Relaxed structures: P2/c MgWO4(010) on P42/mnm SnO2(100)

2 cells of MgWO4(010) on 3 of SnO2(100), with [100] along [010]; the film is strained by +2.1% and −2.1% in the plane and +0.3% along its normal. The learned potential PET-MAD placed the film on the substrate, for up to three pairs of terminations. DFT then relaxed up to 6 Å on each side of the interface, with the rest of the substrate held and the rest of the film rigid, and the same atoms of each slab alone.

The interface (16 Mg, 112 O, 24 Sn and 16 W atoms), relaxed in r2SCAN+rVV10:
168
Lattice="0 4.7519 0 -9.6145 0 0 0 0 56" pbc="T T F"
O -6.41 1.725 7.136
O -3.206 1.725 7.136
O -0.001 1.725 7.136
Sn -8.013 2.321 8.171
Sn -4.808 2.321 8.171
Sn -1.603 2.321 8.171
O -6.41 3.425 9.03
O -3.205 3.425 9.03
O 0 3.425 9.03
O -8.013 0.973 9.688
O -4.809 0.973 9.688
O -1.604 0.973 9.688
Sn -6.411 0.005 10.572
Sn -3.206 0.005 10.572
Sn -0.001 0.005 10.572
O -8.013 3.822 11.48
O -4.809 3.822 11.48
O -1.604 3.822 11.48
O -6.41 1.451 12.032
O -3.205 1.451 12.032
O 0 1.451 12.032
Sn -8.012 2.376 12.944
Sn -4.807 2.376 12.944
Sn -1.602 2.376 12.944
O -6.41 3.3 13.868
O -3.205 3.3 13.868
O 0 3.3 13.868
O -8.012 0.923 14.397
O -4.807 0.923 14.397
O -1.602 0.923 14.397
Sn -6.41 0 15.32
Sn -3.205 0 15.32
Sn 0 0 15.32
O -8.012 3.828 16.244
O -4.807 3.828 16.244
O -1.602 3.828 16.244
O -6.41 1.452 16.773
O -3.205 1.452 16.773
O 0 1.452 16.773
Sn -8.012 2.376 17.696
Sn -4.807 2.376 17.696
Sn -1.602 2.376 17.696
O -6.41 3.3 18.62
O -3.205 3.3 18.62
O 0 3.3 18.62
O -8.012 0.923 19.149
O -4.807 0.923 19.149
O -1.602 0.923 19.149
Sn -6.41 0 20.072
Sn -3.205 0 20.072
Sn 0 0 20.072
O -8.009 3.803 20.933
O -4.792 3.812 20.971
O -1.625 3.803 20.977
O -6.393 1.408 21.569
O -3.204 1.443 21.566
O -0.023 1.397 21.572
Sn -8.01 2.398 22.387
Sn -4.78 2.406 22.47
Sn -1.637 2.37 22.485
O -6.389 3.411 23.208
O -0.026 3.4 23.153
O -3.207 3.378 23.45
O -8.053 1.149 23.978
O -4.768 1.086 24.031
O -1.619 1.043 24.111
Sn -6.456 0.043 24.68
Sn -9.596 4.646 24.696
Sn -3.195 4.69 25.085
O -7.991 3.783 25.432
O -1.448 3.773 25.755
O -5.012 4.188 25.891
O -2.782 0.517 27.199
O -7.263 0.576 27.369
O -9.093 2.693 27.518
O -4.243 2.742 27.644
Mg -1.096 3.891 27.784
Mg -5.809 3.963 27.815
W -8.202 1.564 28.518
W -3.436 1.528 28.579
O -0.1 0.468 28.942
O -1.896 2.541 29.002
O -6.716 2.634 29.05
O -4.923 0.479 29.053
O -2.508 0.443 30.138
O -7.342 0.511 30.193
O -9.107 2.523 30.234
O -4.289 2.523 30.271
W -0.994 1.503 30.647
W -5.834 1.53 30.69
Mg -8.218 3.9 31.448
Mg -3.42 3.905 31.462
O -0.3 0.27 31.747
O -1.754 2.692 31.744
O -5.114 0.301 31.779
O -6.56 2.736 31.794
O -7.521 0.302 33.127
O -2.713 0.302 33.127
O -8.941 2.724 33.126
O -4.134 2.724 33.126
Mg -5.829 3.885 33.432
Mg -1.022 3.885 33.432
W -8.233 1.512 34.239
W -3.426 1.512 34.239
O -4.955 0.484 34.688
O -0.147 0.484 34.688
O -6.705 2.54 34.692
O -1.898 2.54 34.692
O -7.358 0.483 35.886
O -2.551 0.483 35.886
O -9.107 2.538 35.886
O -4.3 2.538 35.886
W -5.83 1.511 36.338
W -1.023 1.511 36.338
Mg -8.232 3.886 37.144
Mg -3.425 3.886 37.144
O -5.117 0.302 37.448
O -0.31 0.302 37.448
O -6.537 2.723 37.45
O -1.73 2.723 37.45
O -7.521 0.302 38.794
O -2.713 0.302 38.794
O -8.941 2.724 38.792
O -4.134 2.724 38.792
Mg -5.829 3.885 39.099
Mg -1.022 3.885 39.099
W -8.233 1.512 39.905
W -3.426 1.512 39.905
O -4.955 0.484 40.354
O -0.147 0.484 40.354
O -6.705 2.54 40.359
O -1.898 2.54 40.359
O -7.358 0.483 41.553
O -2.551 0.483 41.553
O -9.107 2.538 41.552
O -4.3 2.538 41.552
W -5.83 1.511 42.004
W -1.023 1.511 42.004
Mg -8.232 3.886 42.81
Mg -3.425 3.886 42.81
O -5.117 0.302 43.115
O -0.31 0.302 43.115
O -6.537 2.723 43.117
O -1.73 2.723 43.117
O -7.499 0.297 44.456
O -2.692 0.297 44.456
O -8.963 2.728 44.454
O -4.156 2.728 44.454
Mg -5.829 3.886 44.787
Mg -1.022 3.886 44.787
W -8.232 1.512 45.543
W -3.425 1.512 45.543
O -4.92 0.479 46.035
O -0.112 0.479 46.035
O -6.742 2.549 46.039
O -1.935 2.549 46.039
O -7.308 0.473 47.205
O -2.501 0.473 47.205
O -9.16 2.551 47.204
O -4.352 2.551 47.204
W -5.829 1.51 47.746
W -1.022 1.51 47.746
Mg -8.232 3.886 48.236
Mg -3.424 3.886 48.236
O -4.952 0.374 48.797
O -0.145 0.374 48.797
O -6.702 2.647 48.8
O -1.895 2.647 48.8

The strained slab of P2/c MgWO4(010) alone (16 Mg, 64 O and 16 W atoms), relaxed in r2SCAN+rVV10:
96
Lattice="0 4.7519 0 -9.6145 0 0 0 0 34.56" pbc="T T F"
O -7.409 0.427 6.598
O -2.602 0.427 6.598
O -9.137 2.703 6.597
O -4.33 2.703 6.597
Mg -5.869 3.941 7.14
Mg -1.062 3.941 7.14
W -8.273 1.565 7.656
W -3.466 1.565 7.657
O -4.95 0.524 8.188
O -0.143 0.524 8.188
O -6.789 2.607 8.188
O -1.982 2.607 8.188
O -7.373 0.536 9.358
O -2.566 0.536 9.358
O -9.174 2.596 9.357
O -4.367 2.596 9.357
W -5.87 1.566 9.842
W -1.063 1.566 9.842
Mg -8.274 3.942 10.61
Mg -3.466 3.942 10.61
O -5.141 0.35 10.933
O -0.333 0.35 10.933
O -6.599 2.781 10.933
O -1.792 2.781 10.933
O -7.562 0.356 12.286
O -2.755 0.356 12.286
O -8.982 2.778 12.285
O -4.175 2.778 12.285
Mg -5.871 3.939 12.591
Mg -1.063 3.939 12.591
W -8.275 1.566 13.397
W -3.468 1.566 13.397
O -4.996 0.538 13.846
O -0.189 0.538 13.846
O -6.747 2.594 13.851
O -1.939 2.594 13.851
O -7.4 0.537 15.045
O -2.593 0.537 15.045
O -9.149 2.592 15.044
O -4.341 2.592 15.044
W -5.871 1.565 15.496
W -1.064 1.565 15.496
Mg -8.273 3.94 16.302
Mg -3.466 3.94 16.302
O -5.159 0.356 16.607
O -0.351 0.356 16.607
O -6.579 2.777 16.609
O -1.771 2.777 16.609
O -7.562 0.356 17.952
O -2.755 0.356 17.952
O -8.982 2.778 17.951
O -4.175 2.778 17.951
Mg -5.871 3.939 18.257
Mg -1.063 3.939 18.257
W -8.275 1.566 19.064
W -3.468 1.566 19.064
O -4.996 0.538 19.513
O -0.189 0.538 19.513
O -6.747 2.594 19.517
O -1.939 2.594 19.517
O -7.4 0.537 20.712
O -2.593 0.537 20.712
O -9.149 2.592 20.711
O -4.341 2.592 20.711
W -5.871 1.565 21.162
W -1.064 1.565 21.162
Mg -8.273 3.94 21.969
Mg -3.466 3.94 21.969
O -5.159 0.356 22.273
O -0.351 0.356 22.273
O -6.579 2.777 22.275
O -1.771 2.777 22.275
O -7.54 0.351 23.615
O -2.733 0.351 23.615
O -9.005 2.783 23.613
O -4.198 2.783 23.613
Mg -5.871 3.94 23.945
Mg -1.063 3.94 23.945
W -8.274 1.567 24.702
W -3.467 1.567 24.702
O -4.961 0.534 25.194
O -0.154 0.534 25.194
O -6.784 2.603 25.198
O -1.977 2.603 25.198
O -7.35 0.527 26.363
O -2.542 0.527 26.363
O -9.201 2.605 26.363
O -4.394 2.605 26.363
W -5.87 1.564 26.905
W -1.063 1.564 26.905
Mg -8.273 3.94 27.394
Mg -3.466 3.94 27.394
O -4.994 0.428 27.956
O -0.186 0.428 27.956
O -6.744 2.701 27.958
O -1.937 2.701 27.958
